Relaxed structures: amorphous Ba0.5Nb0.5O1.27N0.32 on 4H-SiC

The learned potential PET-MAD made the insulator by melting and quenching. DFT then relaxed each cell, the stacks only partly.

A periodic stack with two interfaces, and hydrogen caps where the channel is cut (Ba17C120H24N13Nb17O52Si120), relaxed in r2SCAN:
363
Lattice="9.2284 5.328 0 -9.2284 5.328 0 0 0 49.3701" pbc="T T T"
Si 9.104 5.381 0.02
Si -3.172 5.35 0.093
Si 0.102 5.333 0.105
Si -6.194 5.353 0.058
Si 1.529 7.979 0.067
C -3.046 1.782 0.533
C -0.048 1.816 0.631
C 3.065 1.781 0.644
C -4.667 4.417 0.635
C 1.585 4.417 0.647
C 4.604 4.437 0.556
C -1.546 4.525 0.645
C -3.11 7.116 0.649
C 3.083 7.111 0.593
C -1.585 9.708 0.575
C 1.478 9.79 0.605
C 0.018 7.099 0.676
Si -3.068 1.772 2.465
Si -0.013 1.784 2.513
Si 3.077 1.781 2.517
Si -7.702 4.446 2.517
Si -4.625 4.432 2.521
Si 1.555 4.434 2.517
Si 4.612 4.438 2.47
Si -1.54 4.455 2.532
Si -3.083 7.111 2.524
Si 0.003 7.104 2.544
Si 3.082 7.101 2.493
Si -1.553 9.753 2.488
C -1.538 0.888 3.142
C 1.538 0.888 3.142
C -6.152 3.552 3.142
C -3.076 3.552 3.142
C 0 3.552 3.142
C 3.076 3.552 3.142
C 6.152 3.552 3.142
C -4.614 6.216 3.142
C -1.538 6.216 3.142
C 1.538 6.216 3.142
C 4.614 6.216 3.142
C 0 8.88 3.142
Si -1.538 0.888 5.036
Si 1.538 0.888 5.036
Si -6.152 3.552 5.036
Si -3.076 3.552 5.036
Si 0 3.552 5.036
Si 3.076 3.552 5.036
Si 6.152 3.552 5.036
Si -4.614 6.216 5.036
Si -1.538 6.216 5.036
Si 1.538 6.216 5.036
Si 4.614 6.216 5.036
Si 0 8.88 5.036
C -3.076 1.776 5.666
C 0 1.776 5.666
C 3.076 1.776 5.666
C -7.69 4.44 5.666
C -4.614 4.44 5.666
C -1.538 4.44 5.666
C 1.538 4.44 5.666
C 4.614 4.44 5.666
C 7.69 4.44 5.666
C -3.076 7.104 5.666
C 0 7.104 5.666
C 3.076 7.104 5.666
Si -3.076 1.776 7.554
Si 0 1.776 7.554
Si 3.076 1.776 7.554
Si -7.69 4.44 7.554
Si -4.614 4.44 7.554
Si -1.538 4.44 7.554
Si 1.538 4.44 7.554
Si 4.614 4.44 7.554
Si 7.69 4.44 7.554
Si -3.076 7.104 7.554
Si 0 7.104 7.554
Si 3.076 7.104 7.554
C 0 0 8.178
C -4.614 2.664 8.178
C -1.538 2.664 8.178
C 1.538 2.664 8.178
C 4.614 2.664 8.178
C -6.152 5.328 8.178
C -3.076 5.328 8.178
C 0 5.328 8.178
C 3.076 5.328 8.178
C 6.152 5.328 8.178
C -1.538 7.992 8.178
C 1.538 7.992 8.178
Si 0 0 10.071
Si -4.614 2.664 10.071
Si -1.538 2.664 10.071
Si 1.538 2.664 10.071
Si 4.614 2.664 10.071
Si -6.152 5.328 10.071
Si -3.076 5.328 10.071
Si 0 5.328 10.071
Si 3.076 5.328 10.071
Si 6.152 5.328 10.071
Si -1.538 7.992 10.071
Si 1.538 7.992 10.071
C -3.076 1.776 10.702
C 0 1.776 10.702
C 3.076 1.776 10.702
C -7.69 4.44 10.702
C -4.614 4.44 10.702
C -1.538 4.44 10.702
C 1.538 4.44 10.702
C 4.614 4.44 10.702
C 7.69 4.44 10.702
C -3.076 7.104 10.702
C 0 7.104 10.702
C 3.076 7.104 10.702
H -3.076 1.776 11.772
H 0 1.776 11.772
H 3.076 1.776 11.772
H -7.69 4.44 11.772
H -4.614 4.44 11.772
H -1.538 4.44 11.772
H 1.538 4.44 11.772
H 4.614 4.44 11.772
H 7.69 4.44 11.772
H -3.076 7.104 11.772
H 0 7.104 11.772
H 3.076 7.104 11.772
H -3.076 1.776 15.632
H 0 1.776 15.632
H 3.076 1.776 15.632
H -7.69 4.44 15.632
H -4.614 4.44 15.632
H -1.538 4.44 15.632
H 1.538 4.44 15.632
H 4.614 4.44 15.632
H 7.69 4.44 15.632
H -3.076 7.104 15.632
H 0 7.104 15.632
H 3.076 7.104 15.632
C -3.076 1.776 16.702
C 0 1.776 16.702
C 3.076 1.776 16.702
C -7.69 4.44 16.702
C -4.614 4.44 16.702
C -1.538 4.44 16.702
C 1.538 4.44 16.702
C 4.614 4.44 16.702
C 7.69 4.44 16.702
C -3.076 7.104 16.702
C 0 7.104 16.702
C 3.076 7.104 16.702
Si 0 0 17.333
Si -4.614 2.664 17.333
Si -1.538 2.664 17.333
Si 1.538 2.664 17.333
Si 4.614 2.664 17.333
Si -6.152 5.328 17.333
Si -3.076 5.328 17.333
Si 0 5.328 17.333
Si 3.076 5.328 17.333
Si 6.152 5.328 17.333
Si -1.538 7.992 17.333
Si 1.538 7.992 17.333
C 0 0 19.227
C -4.614 2.664 19.227
C -1.538 2.664 19.227
C 1.538 2.664 19.227
C 4.614 2.664 19.227
C -6.152 5.328 19.227
C -3.076 5.328 19.227
C 0 5.328 19.227
C 3.076 5.328 19.227
C 6.152 5.328 19.227
C -1.538 7.992 19.227
C 1.538 7.992 19.227
Si -3.076 1.776 19.85
Si 0 1.776 19.85
Si 3.076 1.776 19.85
Si -7.69 4.44 19.85
Si -4.614 4.44 19.85
Si -1.538 4.44 19.85
Si 1.538 4.44 19.85
Si 4.614 4.44 19.85
Si 7.69 4.44 19.85
Si -3.076 7.104 19.85
Si 0 7.104 19.85
Si 3.076 7.104 19.85
C -3.076 1.776 21.738
C 0 1.776 21.738
C 3.076 1.776 21.738
C -7.69 4.44 21.738
C -4.614 4.44 21.738
C -1.538 4.44 21.738
C 1.538 4.44 21.738
C 4.614 4.44 21.738
C 7.69 4.44 21.738
C -3.076 7.104 21.738
C 0 7.104 21.738
C 3.076 7.104 21.738
Si -1.538 0.888 22.369
Si 1.538 0.888 22.369
Si -6.152 3.552 22.369
Si -3.076 3.552 22.369
Si 0 3.552 22.369
Si 3.076 3.552 22.369
Si 6.152 3.552 22.369
Si -4.614 6.216 22.369
Si -1.538 6.216 22.369
Si 1.538 6.216 22.369
Si 4.614 6.216 22.369
Si 0 8.88 22.369
C -1.538 0.888 24.262
C 1.538 0.888 24.262
C -6.152 3.552 24.262
C -3.076 3.552 24.262
C 0 3.552 24.262
C 3.076 3.552 24.262
C 6.152 3.552 24.262
C -4.614 6.216 24.262
C -1.538 6.216 24.262
C 1.538 6.216 24.262
C 4.614 6.216 24.262
C 0 8.88 24.262
Si -3.066 1.782 24.906
Si -0.007 1.757 24.937
Si 3.075 1.78 24.894
Si -4.615 4.438 24.877
Si -1.535 4.443 24.927
Si 1.531 4.437 24.946
Si 4.611 4.448 24.907
Si 7.682 4.446 24.879
Si -7.683 4.454 24.863
Si -3.085 7.102 24.862
Si 0 7.113 24.875
Si 3.086 7.096 24.855
C 7.652 4.437 26.746
C -7.66 4.469 26.737
C -3.114 7.099 26.735
C 3.104 7.091 26.718
C -3.05 1.81 26.789
C 3.08 1.796 26.784
C -4.627 4.434 26.754
C 4.608 4.477 26.812
C 0.004 7.165 26.784
C -0.018 1.708 26.858
C 1.512 4.444 26.907
C -1.535 4.477 26.851
Si 1.622 8.03 27.235
Si -4.598 2.658 27.343
Si 4.61 2.707 27.35
Si -1.619 8.006 27.299
Si -6.135 5.349 27.383
Si -3.121 5.335 27.395
Si -0.021 10.521 27.441
Si 1.509 2.598 27.5
Si -1.51 2.676 27.522
Si -0.024 5.411 27.49
Si 3.079 5.362 27.473
Si 6.164 5.379 27.457
O 1.777 8.057 28.907
O -3.366 5.429 29.018
O 6.235 5.44 29.046
O -1.706 7.904 28.974
O -4.528 8.037 29.048
O 4.537 7.954 28.997
O 0.016 9.915 29.009
O 1.522 2.405 29.094
O -1.46 2.803 29.131
O -6.065 5.41 29.055
O 3.094 5.577 29.11
O -0.035 5.814 29.133
Nb 0.021 7.811 29.768
Nb -4.798 6.504 30.14
Nb 3.238 7.381 30.358
Ba -2.973 3.615 30.738
Ba 1.584 4.241 30.679
Ba 6.173 4.117 30.944
Ba -7.955 5.549 30.946
O 1.455 6.916 31.05
O -5.867 3.672 31.17
O 3.15 1.903 31.343
O -0.484 8.562 31.376
O -3.584 6.314 31.487
O 4.399 6.467 31.63
N 2.298 5.204 33.279
Nb 3.94 5.869 33.493
Ba 0.823 7.509 33.527
O 5.146 4.431 33.582
O -7.201 4.648 33.845
Ba -5.339 7.514 33.841
N 3.795 7.555 34.694
N -4.343 5.193 34.941
Nb -5.831 4.121 34.994
Ba -2.012 3.901 35.11
O -1.078 6.19 35.783
O 0.4 3.341 35.909
O 3.157 4.672 36.222
O 2.898 1.96 36.462
Nb 1.929 3.465 36.867
O -6.259 4.285 36.986
O 0.289 8.387 37.158
Ba 3.72 6.759 37.308
Nb -0.386 6.601 37.422
O -2.723 3.871 37.499
Ba -4.233 6.109 37.573
O 1.072 5.561 37.946
Nb 1.483 9.445 38.215
O -1.68 6.736 38.689
O 1.753 3.057 38.865
N -8.682 5.503 39.102
N 5.838 6.688 39.081
Nb -2.734 3.146 39.204
N 2.192 8.302 39.505
Nb 0.572 1.951 39.861
N -1.048 2.935 40.209
N -4.078 4.138 40.162
O 5.428 4.077 40.615
Ba 1.654 5.245 40.631
Nb 5.619 5.855 40.818
Nb 3.626 8.486 40.885
Ba -1.18 8.629 41.13
N 3.98 6.668 41.471
O 1.146 1.989 41.592
O 7.3 6.052 41.754
O 0.366 6.822 41.916
O -6.082 4.227 42.274
Nb -1.18 2.537 42.578
O -0.63 4.426 42.69
O -2.803 2.829 43.297
Ba -3.608 5.289 43.265
O -1.654 7.539 43.47
Nb -0.316 6.172 43.587
Ba -7.183 6.023 43.715
O -0.327 1.831 44.013
O 1.213 6.139 44.57
O -5.042 7.173 45.093
N -1.596 5.443 45.23
O 1.07 9.627 45.226
O -4.945 4.535 45.266
Ba 3.144 7.48 45.838
Ba -2.739 8.645 45.964
Ba -2.327 1.815 46.106
Ba 2.177 3.872 46.068
Nb -4.837 5.898 46.572
Nb -1.494 5.362 47.045
Nb 1.195 9.843 47.035
O 6.142 5.22 47.602
O -4.514 2.647 47.656
O -1.452 3.272 47.724
N -6.327 5.359 47.654
N -3.32 5.374 47.705
O 3.082 5.422 47.652
N 8.963 5.397 47.654
O -1.495 7.439 47.73
O -4.644 7.771 47.674
O 1.464 2.542 47.765
O 0.255 5.349 47.818
O 1.439 8.064 47.763
Si 6.132 5.3 49.232
Si 4.587 2.65 49.32
Si -1.526 2.787 49.343
Si 3.087 5.342 49.272
Si 4.628 7.978 49.265
Si 1.518 2.642 49.356
Si -1.537 7.883 49.355

A periodic stack with two interfaces, and hydrogen caps where the channel is cut (Ba17C120H24N13Nb17O52Si120), relaxed in r2SCAN:
363
Lattice="9.2284 5.328 0 -9.2284 5.328 0 0 0 48.9192" pbc="T T T"
Si -4.592 2.664 0.021
Si 1.519 2.677 0.033
Si -3.041 5.342 0.001
Si 3.062 5.296 0.031
Si 4.577 2.693 0.095
Si 1.516 8 0.34
C -7.683 4.477 0.517
C -0.014 1.799 0.627
C -4.594 4.439 0.63
C 1.529 4.445 0.635
C 7.693 4.47 0.579
C -3.076 7.128 0.592
C 3.074 7.104 0.611
C 6.152 7.087 0.57
C 3.052 1.765 0.662
C -1.53 4.463 0.655
C 4.611 4.467 0.669
C -0.008 7.112 0.66
Si -0.01 1.78 2.499
Si -4.604 4.444 2.511
Si -1.535 4.439 2.51
Si 1.534 4.434 2.514
Si 4.619 4.445 2.522
Si -7.692 4.455 2.517
Si 7.683 4.452 2.47
Si -6.157 7.098 2.526
Si -3.074 7.11 2.49
Si -0.009 7.1 2.547
Si 3.081 7.096 2.549
Si 6.16 7.097 2.477
C -1.538 0.888 3.142
C 1.538 0.888 3.142
C -6.152 3.552 3.142
C -3.076 3.552 3.142
C 0 3.552 3.142
C 3.076 3.552 3.142
C 6.152 3.552 3.142
C -4.614 6.216 3.142
C -1.538 6.216 3.142
C 1.538 6.216 3.142
C 4.614 6.216 3.142
C 0 8.88 3.142
Si -1.538 0.888 5.036
Si 1.538 0.888 5.036
Si -6.152 3.552 5.036
Si -3.076 3.552 5.036
Si 0 3.552 5.036
Si 3.076 3.552 5.036
Si 6.152 3.552 5.036
Si -4.614 6.216 5.036
Si -1.538 6.216 5.036
Si 1.538 6.216 5.036
Si 4.614 6.216 5.036
Si 0 8.88 5.036
C -3.076 1.776 5.666
C 0 1.776 5.666
C 3.076 1.776 5.666
C -7.69 4.44 5.666
C -4.614 4.44 5.666
C -1.538 4.44 5.666
C 1.538 4.44 5.666
C 4.614 4.44 5.666
C 7.69 4.44 5.666
C -3.076 7.104 5.666
C 0 7.104 5.666
C 3.076 7.104 5.666
Si -3.076 1.776 7.554
Si 0 1.776 7.554
Si 3.076 1.776 7.554
Si -7.69 4.44 7.554
Si -4.614 4.44 7.554
Si -1.538 4.44 7.554
Si 1.538 4.44 7.554
Si 4.614 4.44 7.554
Si 7.69 4.44 7.554
Si -3.076 7.104 7.554
Si 0 7.104 7.554
Si 3.076 7.104 7.554
C 0 0 8.178
C -4.614 2.664 8.178
C -1.538 2.664 8.178
C 1.538 2.664 8.178
C 4.614 2.664 8.178
C -6.152 5.328 8.178
C -3.076 5.328 8.178
C 0 5.328 8.178
C 3.076 5.328 8.178
C 6.152 5.328 8.178
C -1.538 7.992 8.178
C 1.538 7.992 8.178
Si 0 0 10.071
Si -4.614 2.664 10.071
Si -1.538 2.664 10.071
Si 1.538 2.664 10.071
Si 4.614 2.664 10.071
Si -6.152 5.328 10.071
Si -3.076 5.328 10.071
Si 0 5.328 10.071
Si 3.076 5.328 10.071
Si 6.152 5.328 10.071
Si -1.538 7.992 10.071
Si 1.538 7.992 10.071
C -3.076 1.776 10.702
C 0 1.776 10.702
C 3.076 1.776 10.702
C -7.69 4.44 10.702
C -4.614 4.44 10.702
C -1.538 4.44 10.702
C 1.538 4.44 10.702
C 4.614 4.44 10.702
C 7.69 4.44 10.702
C -3.076 7.104 10.702
C 0 7.104 10.702
C 3.076 7.104 10.702
H -3.076 1.776 11.772
H 0 1.776 11.772
H 3.076 1.776 11.772
H -7.69 4.44 11.772
H -4.614 4.44 11.772
H -1.538 4.44 11.772
H 1.538 4.44 11.772
H 4.614 4.44 11.772
H 7.69 4.44 11.772
H -3.076 7.104 11.772
H 0 7.104 11.772
H 3.076 7.104 11.772
H -3.076 1.776 15.632
H 0 1.776 15.632
H 3.076 1.776 15.632
H -7.69 4.44 15.632
H -4.614 4.44 15.632
H -1.538 4.44 15.632
H 1.538 4.44 15.632
H 4.614 4.44 15.632
H 7.69 4.44 15.632
H -3.076 7.104 15.632
H 0 7.104 15.632
H 3.076 7.104 15.632
C -3.076 1.776 16.702
C 0 1.776 16.702
C 3.076 1.776 16.702
C -7.69 4.44 16.702
C -4.614 4.44 16.702
C -1.538 4.44 16.702
C 1.538 4.44 16.702
C 4.614 4.44 16.702
C 7.69 4.44 16.702
C -3.076 7.104 16.702
C 0 7.104 16.702
C 3.076 7.104 16.702
Si 0 0 17.333
Si -4.614 2.664 17.333
Si -1.538 2.664 17.333
Si 1.538 2.664 17.333
Si 4.614 2.664 17.333
Si -6.152 5.328 17.333
Si -3.076 5.328 17.333
Si 0 5.328 17.333
Si 3.076 5.328 17.333
Si 6.152 5.328 17.333
Si -1.538 7.992 17.333
Si 1.538 7.992 17.333
C 0 0 19.227
C -4.614 2.664 19.227
C -1.538 2.664 19.227
C 1.538 2.664 19.227
C 4.614 2.664 19.227
C -6.152 5.328 19.227
C -3.076 5.328 19.227
C 0 5.328 19.227
C 3.076 5.328 19.227
C 6.152 5.328 19.227
C -1.538 7.992 19.227
C 1.538 7.992 19.227
Si -3.076 1.776 19.85
Si 0 1.776 19.85
Si 3.076 1.776 19.85
Si -7.69 4.44 19.85
Si -4.614 4.44 19.85
Si -1.538 4.44 19.85
Si 1.538 4.44 19.85
Si 4.614 4.44 19.85
Si 7.69 4.44 19.85
Si -3.076 7.104 19.85
Si 0 7.104 19.85
Si 3.076 7.104 19.85
C -3.076 1.776 21.738
C 0 1.776 21.738
C 3.076 1.776 21.738
C -7.69 4.44 21.738
C -4.614 4.44 21.738
C -1.538 4.44 21.738
C 1.538 4.44 21.738
C 4.614 4.44 21.738
C 7.69 4.44 21.738
C -3.076 7.104 21.738
C 0 7.104 21.738
C 3.076 7.104 21.738
Si -1.538 0.888 22.369
Si 1.538 0.888 22.369
Si -6.152 3.552 22.369
Si -3.076 3.552 22.369
Si 0 3.552 22.369
Si 3.076 3.552 22.369
Si 6.152 3.552 22.369
Si -4.614 6.216 22.369
Si -1.538 6.216 22.369
Si 1.538 6.216 22.369
Si 4.614 6.216 22.369
Si 0 8.88 22.369
C -1.538 0.888 24.262
C 1.538 0.888 24.262
C -6.152 3.552 24.262
C -3.076 3.552 24.262
C 0 3.552 24.262
C 3.076 3.552 24.262
C 6.152 3.552 24.262
C -4.614 6.216 24.262
C -1.538 6.216 24.262
C 1.538 6.216 24.262
C 4.614 6.216 24.262
C 0 8.88 24.262
Si 3.081 7.112 24.847
Si -3.07 1.78 24.879
Si 0.001 1.775 24.88
Si -4.611 4.438 24.895
Si -1.546 4.446 24.891
Si 1.529 4.437 24.858
Si 4.625 4.429 24.859
Si -6.154 7.089 24.892
Si -3.074 7.101 24.936
Si -0.014 7.112 24.921
Si -1.534 9.768 24.914
Si 1.531 9.758 24.922
C -3.074 1.778 26.749
C 0.003 1.788 26.744
C -4.622 4.425 26.773
C -1.552 4.446 26.75
C 1.529 4.431 26.812
C 4.629 4.411 26.807
C 7.686 4.451 26.803
C -6.168 7.076 26.776
C -3.084 7.11 26.846
C -0.019 7.113 26.795
C 3.102 7.106 26.753
C 1.526 9.732 26.837
Si 3.088 5.325 27.028
Si -0.01 0.023 27.411
Si 1.532 2.628 27.389
Si -4.582 2.661 27.388
Si -1.539 2.679 27.368
Si -6.154 5.289 27.404
Si -0.048 5.354 27.429
Si 6.171 5.352 27.399
Si -3.087 5.317 27.461
Si -4.645 7.941 27.452
Si 1.534 7.919 27.473
Si -1.541 8.018 27.551
O 0 0.235 29.027
O 6.035 5.482 29.025
O 1.718 7.653 29.039
O -4.527 2.634 29.05
N -1.506 2.645 29.088
O 1.537 2.586 29.056
O 4.351 2.616 29.078
O -6.059 5.287 29.061
N -0.09 5.306 29.112
O -1.537 8.157 29.147
N -3.135 5.191 29.16
Nb -1.508 4.758 30.181
Nb -0.254 1.841 30.29
Nb 2.982 1.889 30.407
Nb -4.768 4.367 30.415
Nb 5.875 6.823 30.426
Ba 1.959 5.581 30.753
Ba 0.544 8.991 30.797
O 1.423 1.046 31.2
O -3.237 3.393 31.185
O 4.539 6.023 31.245
O -0.134 3.443 31.299
O -4.928 6.089 31.312
O 7.578 6.268 31.267
Ba -3.054 8.166 31.306
O 3.209 8.789 31.315
O 3.167 3.316 31.441
O -1.533 5.886 31.639
O 0.824 8.593 33.289
Ba -1.643 3.5 33.6
O 6.412 4.001 33.746
O 5.769 6.979 33.652
Ba -8.006 5.549 33.907
Ba 2.892 7.301 34.293
Nb 6.208 5.566 34.691
O -1.064 0.742 34.924
O -1.55 5.019 35.328
Ba -0.974 7.492 35.331
O 4.422 5.472 35.517
O 1.371 7.071 36.224
O -8 5.802 36.393
O 4.189 8.163 36.389
O 6.494 6.067 36.73
Nb -0.552 0.731 36.948
Nb 4.672 6.567 37.212
Ba -2.605 4.326 37.421
O -0.587 2.41 37.694
Ba 0.84 5.25 37.912
N -1.786 6.791 37.935
Ba 2.021 8.998 37.91
N -0.675 9.725 37.937
O 3.509 5.605 38.259
O -3.86 2.339 38.745
Nb -1.133 8.106 39.016
N 0.535 7.372 39.574
Ba 4.146 3.982 40.32
O 3.026 8.346 40.316
O -2.349 8.642 40.541
Nb 4.908 7.616 40.626
O 1.65 4.85 40.84
Nb 1.806 6.784 41.064
N 6.412 6.355 41.176
O 3.81 6.298 41.532
O -3.941 3.675 41.748
Nb 7.417 4.849 41.666
O -5.674 7.268 41.854
O -0.055 10.598 41.993
Ba -6.771 4.694 42.316
N 1.252 7.398 42.673
Ba 1.672 3.233 42.888
Ba -3.449 6.915 42.96
O 6.608 4.188 43.222
Ba 5.695 7.172 43.757
O -1.348 1.087 44.779
O 3.951 5.653 44.798
O -1.222 6.388 44.786
O -5.888 3.631 44.862
O -3.266 4.424 44.923
O 1.489 1.311 44.965
N 3.96 2.762 44.967
O -0.192 3.68 44.956
Ba 1.672 6.737 45.177
Ba -0.989 9.226 45.212
Nb -1.348 4.986 45.947
Nb -0.326 1.974 45.964
Nb 2.896 1.791 46.121
Nb -4.686 4.167 46.124
Nb 4.44 4.51 46.162
N 5.952 5.088 47.074
N -5.832 5.435 47.128
O -0.004 0.259 47.197
N -1.512 2.779 47.176
N -0.067 5.442 47.209
O 1.52 2.657 47.287
O -3.024 5.21 47.284
O 3.05 5.284 47.308
O -1.337 8.008 47.277
O 4.534 7.997 47.29
O 4.275 2.804 47.425
Si -0.04 0.064 48.817
Si 6.139 5.293 48.781
Si -1.522 8.03 48.838
Si -1.548 2.711 48.87
Si -0.002 5.337 48.885
Si -6.079 5.356 48.866
